Relaxed surfaces of Ti4N5 (P-1)

Miller indices refer to the conventional cell with roughly a = 6.6 Å, b = 6.6 Å, c = 6.6 Å, alpha = 72.8°, beta = 84.0°, gamma = 89.9°. A slab's termination, or an adsorbate's site, needn't be the most stable one. Unless it was free, the lattice is the bulk crystal's, which may come from another functional.

A (001) slab (30 N and 24 Ti atoms), relaxed in RPBE with the first 27 atoms held:
54
Lattice="6.6955 0 0 -0.0316 6.7196 0 0 0 25.3988" pbc="T T F"
N 4.007 1.301 5.884
N 2.786 5.439 6.124
N 6.643 0.152 6.159
Ti 2.082 0.689 6.235
Ti 6.045 2.089 6.243
N 1.359 2.558 6.154
Ti 3.281 3.458 6.162
N 5.197 3.966 6.169
Ti 4.69 6.149 6.21
N 3.274 3.494 8.062
N 1.973 0.68 8.194
N 6.076 2.065 8.188
Ti 5.307 3.981 8.244
Ti 2.642 5.425 8.244
N 4.701 5.992 8.187
Ti 6.64 6.665 8.186
Ti 1.413 2.764 8.266
N 0.659 4.719 8.313
N 6.674 0.015 10.262
Ti 2.071 0.789 10.34
Ti 5.917 1.974 10.334
N 1.261 2.673 10.343
N 5.413 4.044 10.344
N 2.616 5.507 10.334
Ti 0.688 4.752 10.382
Ti 4.658 6.022 10.351
N 4.067 1.214 10.467
N 2.08 0.758 12.427
Ti 1.384 2.658 12.432
N 3.332 3.36 12.436
Ti 5.274 4.044 12.425
Ti 2.643 5.289 12.399
Ti 4.028 1.424 12.464
N 5.98 2.08 12.459
N 0.683 4.628 12.463
N 4.587 5.98 12.469
N 2.598 5.495 14.436
Ti 5.973 1.996 14.536
Ti 0.757 4.735 14.525
Ti 4.563 5.921 14.527
Ti 2.014 0.69 14.556
N 4.042 1.222 14.609
N 1.284 2.715 14.593
N 5.348 4.01 14.588
N 0.003 6.697 14.684
Ti 5.18 3.972 16.538
N 1.96 0.838 16.592
Ti 3.996 1.236 16.584
N 5.978 1.994 16.632
Ti 1.529 2.823 16.561
N 0.514 4.656 16.637
N 4.781 6.031 16.642
Ti 0.029 6.616 16.608
N 3.405 3.118 16.975

A (001) slab with H added as an adsorbate (1 H, 30 N and 24 Ti atoms), relaxed in RPBE with the first 27 atoms held:
55
Lattice="6.6955 0 0 -0.0316 6.7196 0 0 0 25.3988" pbc="T T F"
N 4.007 1.301 5.884
N 2.786 5.439 6.124
N 6.643 0.152 6.159
Ti 2.082 0.689 6.235
Ti 6.045 2.089 6.243
N 1.359 2.558 6.154
Ti 3.281 3.458 6.162
N 5.197 3.966 6.169
Ti 4.69 6.149 6.21
N 3.274 3.494 8.062
N 1.973 0.68 8.194
N 6.076 2.065 8.188
Ti 5.307 3.981 8.244
Ti 2.642 5.425 8.244
N 4.701 5.992 8.187
Ti 6.64 6.665 8.186
Ti 1.413 2.764 8.266
N 0.659 4.719 8.313
N 6.674 0.015 10.262
Ti 2.071 0.789 10.34
Ti 5.917 1.974 10.334
N 1.261 2.673 10.343
N 5.413 4.044 10.344
N 2.616 5.507 10.334
Ti 0.688 4.752 10.382
Ti 4.658 6.022 10.351
N 4.067 1.214 10.467
N 2.074 0.752 12.429
Ti 1.383 2.654 12.42
N 3.33 3.359 12.438
Ti 5.268 4.044 12.425
Ti 2.643 5.285 12.387
Ti 4.035 1.409 12.463
N 5.981 2.079 12.451
N 0.678 4.633 12.466
N 4.587 5.992 12.462
N 2.605 5.479 14.444
Ti 2.028 0.675 14.522
Ti 5.963 1.996 14.511
Ti 0.765 4.746 14.487
Ti 4.563 5.925 14.492
N 4.039 1.239 14.631
N 1.276 2.711 14.609
N 5.342 4.021 14.597
N 0.01 6.701 14.678
Ti 1.325 2.751 16.53
Ti 5.252 4.056 16.528
N 1.972 0.8 16.604
Ti 3.996 1.172 16.588
Ti 0.073 6.662 16.596
N 6.069 1.985 16.66
N 0.485 4.642 16.676
N 4.77 6.051 16.675
N 3.428 3.094 17.227
H 3.336 3.355 18.222

A (001) slab with H added as an adsorbate (1 H, 30 N and 24 Ti atoms), relaxed in RPBE with the first 27 atoms held:
55
Lattice="6.6955 0 0 -0.0316 6.7196 0 0 0 25.3988" pbc="T T F"
N 3.405 3.12 5.917
N 1.961 0.837 6.297
Ti 3.988 1.241 6.308
N 5.985 1.997 6.256
Ti 1.522 2.822 6.328
N 0.515 4.658 6.259
N 4.782 6.034 6.251
Ti 0.026 6.628 6.283
Ti 5.181 3.973 6.35
N -0.001 6.701 8.21
Ti 2.013 0.692 8.337
N 4.039 1.228 8.286
N 1.281 2.715 8.297
N 5.352 4.015 8.302
Ti 5.969 1.994 8.355
Ti 0.755 4.736 8.351
Ti 4.569 5.926 8.355
N 2.598 5.497 8.45
Ti 4.011 1.448 10.42
N 5.97 2.099 10.45
Ti 1.368 2.66 10.444
N 3.332 3.36 10.444
Ti 5.296 4.059 10.443
N 0.694 4.621 10.437
N 4.582 5.954 10.424
N 2.082 0.766 10.463
Ti 2.652 5.272 10.467
Ti 2.095 0.788 12.516
N 4.057 1.233 12.456
Ti 5.898 1.984 12.503
Ti 0.703 4.746 12.489
Ti 4.66 6.005 12.506
N 6.681 0.021 12.639
N 1.271 2.677 12.564
N 5.396 4.038 12.553
N 2.634 5.486 12.563
Ti 1.399 2.766 14.588
Ti 5.33 3.99 14.59
N 0.655 4.716 14.572
Ti 2.644 5.416 14.625
N 1.971 0.661 14.726
N 6.076 2.074 14.731
N 4.711 5.985 14.725
Ti 6.644 6.662 14.66
N 3.265 3.476 14.868
Ti 6.105 2.138 16.65
Ti 1.947 0.625 16.656
Ti 3.232 3.475 16.74
Ti 4.758 5.965 16.668
N 6.693 0.181 16.766
N 1.344 2.571 16.778
N 5.205 4.045 16.772
N 2.812 5.452 16.801
N 4.019 1.39 17.292
H 4.029 1.362 18.326

A (001) slab with Cl added as an adsorbate (1 Cl, 30 N and 24 Ti atoms), relaxed in RPBE with the first 27 atoms held:
55
Lattice="6.6955 0 0 -0.0316 6.7196 0 0 0 25.3988" pbc="T T F"
N 3.405 3.12 5.917
N 1.961 0.837 6.297
Ti 3.988 1.241 6.308
N 5.985 1.997 6.256
Ti 1.522 2.822 6.328
N 0.515 4.658 6.259
N 4.782 6.034 6.251
Ti 0.026 6.628 6.283
Ti 5.181 3.973 6.35
N -0.001 6.701 8.21
Ti 2.013 0.692 8.337
N 4.039 1.228 8.286
N 1.281 2.715 8.297
N 5.352 4.015 8.302
Ti 5.969 1.994 8.355
Ti 0.755 4.736 8.351
Ti 4.569 5.926 8.355
N 2.598 5.497 8.45
Ti 4.011 1.448 10.42
N 5.97 2.099 10.45
Ti 1.368 2.66 10.444
N 3.332 3.36 10.444
Ti 5.296 4.059 10.443
N 0.694 4.621 10.437
N 4.582 5.954 10.424
N 2.082 0.766 10.463
Ti 2.652 5.272 10.467
N 4.061 1.229 12.441
Ti 2.084 0.787 12.53
Ti 5.913 1.979 12.526
N 5.411 4.042 12.54
Ti 0.675 4.773 12.5
Ti 4.661 6.02 12.506
N 1.269 2.674 12.571
N 2.63 5.506 12.566
N 6.679 0.022 12.652
Ti 1.398 2.784 14.62
N 0.648 4.724 14.574
N 4.704 5.946 14.646
N 1.967 0.675 14.712
N 6.089 2.077 14.707
Ti 5.258 3.98 14.691
Ti 2.687 5.471 14.679
Ti 6.546 6.629 14.749
N 3.258 3.515 14.854
N 6.634 0.185 16.734
Ti 2.04 0.679 16.659
Ti 6.088 2.127 16.659
N 1.357 2.576 16.726
N 5.185 3.886 16.678
N 2.802 5.495 16.733
Ti 3.28 3.462 16.76
N 3.973 1.329 17.077
Ti 4.669 6.273 17.131
Cl 4.844 5.842 19.369

A (001) slab with Cl added as an adsorbate (1 Cl, 30 N and 24 Ti atoms), relaxed in RPBE with the first 27 atoms held:
55
Lattice="6.6955 0 0 -0.0316 6.7196 0 0 0 25.3988" pbc="T T F"
N 4.007 1.301 5.884
N 2.786 5.439 6.124
N 6.643 0.152 6.159
Ti 2.082 0.689 6.235
Ti 6.045 2.089 6.243
N 1.359 2.558 6.154
Ti 3.281 3.458 6.162
N 5.197 3.966 6.169
Ti 4.69 6.149 6.21
N 3.274 3.494 8.062
N 1.973 0.68 8.194
N 6.076 2.065 8.188
Ti 5.307 3.981 8.244
Ti 2.642 5.425 8.244
N 4.701 5.992 8.187
Ti 6.64 6.665 8.186
Ti 1.413 2.764 8.266
N 0.659 4.719 8.313
N 6.674 0.015 10.262
Ti 2.071 0.789 10.34
Ti 5.917 1.974 10.334
N 1.261 2.673 10.343
N 5.413 4.044 10.344
N 2.616 5.507 10.334
Ti 0.688 4.752 10.382
Ti 4.658 6.022 10.351
N 4.067 1.214 10.467
N 2.09 0.772 12.419
Ti 1.386 2.659 12.449
N 3.328 3.358 12.446
Ti 5.295 4.049 12.43
Ti 2.645 5.284 12.414
Ti 4.018 1.443 12.466
N 5.971 2.091 12.46
N 0.682 4.622 12.459
N 4.587 5.97 12.464
N 2.583 5.502 14.428
Ti 0.73 4.783 14.549
Ti 4.592 5.944 14.539
Ti 1.964 0.676 14.603
N 4.054 1.212 14.611
Ti 6 1.935 14.575
N 1.273 2.699 14.584
N 5.347 4.033 14.575
N 0.009 6.702 14.678
Ti 5.159 3.95 16.521
N 1.995 0.874 16.568
Ti 3.99 1.234 16.594
N 5.932 2.05 16.574
Ti 1.549 2.831 16.565
N 0.518 4.641 16.622
N 4.795 6.029 16.605
N 3.399 3.143 16.927
Ti 0.026 6.523 16.881
Cl 0.15 0.114 19.162

A (001) slab (30 N and 24 Ti atoms), relaxed in RPBE with the first 27 atoms held:
54
Lattice="6.6955 0 0 -0.0316 6.7196 0 0 0 25.3988" pbc="T T F"
N 3.405 3.12 5.917
N 1.961 0.837 6.297
Ti 3.988 1.241 6.308
N 5.985 1.997 6.256
Ti 1.522 2.822 6.328
N 0.515 4.658 6.259
N 4.782 6.034 6.251
Ti 0.026 6.628 6.283
Ti 5.181 3.973 6.35
N -0.001 6.701 8.21
Ti 2.013 0.692 8.337
N 4.039 1.228 8.286
N 1.281 2.715 8.297
N 5.352 4.015 8.302
Ti 5.969 1.994 8.355
Ti 0.755 4.736 8.351
Ti 4.569 5.926 8.355
N 2.598 5.497 8.45
Ti 4.011 1.448 10.42
N 5.97 2.099 10.45
Ti 1.368 2.66 10.444
N 3.332 3.36 10.444
Ti 5.296 4.059 10.443
N 0.694 4.621 10.437
N 4.582 5.954 10.424
N 2.082 0.766 10.463
Ti 2.652 5.272 10.467
N 4.061 1.232 12.448
Ti 2.09 0.788 12.52
Ti 5.903 1.977 12.519
Ti 0.688 4.749 12.492
Ti 4.663 6.014 12.506
N 6.679 0.022 12.637
N 1.271 2.676 12.563
N 5.403 4.044 12.558
N 2.636 5.491 12.564
Ti 1.412 2.762 14.612
Ti 5.305 3.981 14.645
N 0.659 4.72 14.571
Ti 2.644 5.428 14.64
N 1.978 0.675 14.697
N 6.084 2.072 14.707
N 4.709 5.989 14.705
Ti 6.647 6.664 14.696
N 3.271 3.499 14.836
Ti 6.059 2.09 16.647
N 6.634 0.149 16.726
Ti 2.107 0.695 16.656
N 1.356 2.554 16.745
Ti 3.271 3.475 16.73
N 5.191 3.963 16.721
Ti 4.704 6.149 16.682
N 2.784 5.439 16.766
N 4.001 1.292 17.011
